Relaxed crystal structures

SrMoC (P4/nmm), relaxed in r2SCAN:
{"group": "P4/nmm", "origin": 2, "cell": {"a": 4.056, "c": 9.531}, "sites": [["Sr", "2c", 0.25, 0.25, 0.3186], ["Mo", "2a", 0.75, 0.25, 0], ["C", "2c", 0.25, 0.25, 0.0489]]}

SrMoC (P4/nmm), relaxed in r2SCAN:
{"group": "P4/nmm", "origin": 2, "cell": {"a": 4.054, "c": 9.005}, "sites": [["Sr", "2c", 0.25, 0.25, 0.303], ["Mo", "2a", 0.75, 0.25, 0], ["C", "2c", 0.25, 0.25, 0.942]]}

SrMoC (P-3m1), relaxed in r2SCAN:
{"group": "P-3m1", "cell": {"a": 3.583, "c": 10.368}, "sites": [["Sr", "1a", 0, 0, 0], ["Sr", "1b", 0, 0, 0.5], ["Mo", "2d", "1/3", "2/3", 0.2442], ["C", "2d", "1/3", "2/3", 0.7777]]}

SrMoC (Cmm2), relaxed in r2SCAN:
{"group": "Cmm2", "cell": {"a": 5.817, "b": 5.626, "c": 55.605}, "sites": [["Mo", "4c", 0.25, 0.25, 0], ["C", "2a", 0, 0, 0.0137], ["C", "2b", 0, 0.5, 0.0139], ["Mo", "4e", 0, 0.2503, 0.0443], ["C", "4d", 0.2501, 0, 0.0593], ["Mo", "4c", 0.25, 0.25, 0.0896], ["C", "2a", 0, 0, 0.1047], ["C", "2b", 0, 0.5, 0.1047], ["Mo", "4e", 0, 0.25, 0.135], ["C", "4d", 0.2499, 0, 0.15], ["Mo", "4c", 0.25, 0.25, 0.1803], ["C", "2a", 0, 0, 0.1954], ["C", "2b", 0, 0.5, 0.1953], ["Mo", "4e", 0, 0.2514, 0.2256], ["C", "4d", 0.2488, 0, 0.2387], ["Sr", "2a", 0, 0, 0.2802], ["Sr", "2b", 0, 0.5, 0.3424], ["Sr", "2a", 0, 0, 0.4026], ["Sr", "2b", 0, 0.5, 0.4629], ["Sr", "2a", 0, 0, 0.5231], ["Sr", "2b", 0, 0.5, 0.5833], ["Sr", "2a", 0, 0, 0.6435], ["Sr", "2b", 0, 0.5, 0.7038], ["Sr", "2a", 0, 0, 0.764], ["Sr", "2b", 0, 0.5, 0.8244], ["Sr", "2a", 0, 0, 0.8849], ["Sr", "2b", 0, 0.5, 0.948]]}

SrMoC (Pmmn), relaxed in r2SCAN:
{"group": "Pmmn", "origin": 2, "cell": {"a": 3.413, "b": 4.124, "c": 9.548}, "sites": [["Sr", "2a", 0.25, 0.25, 0.1978], ["Mo", "2a", 0.25, 0.25, 0.5487], ["C", "2b", 0.25, 0.75, 0.585]]}
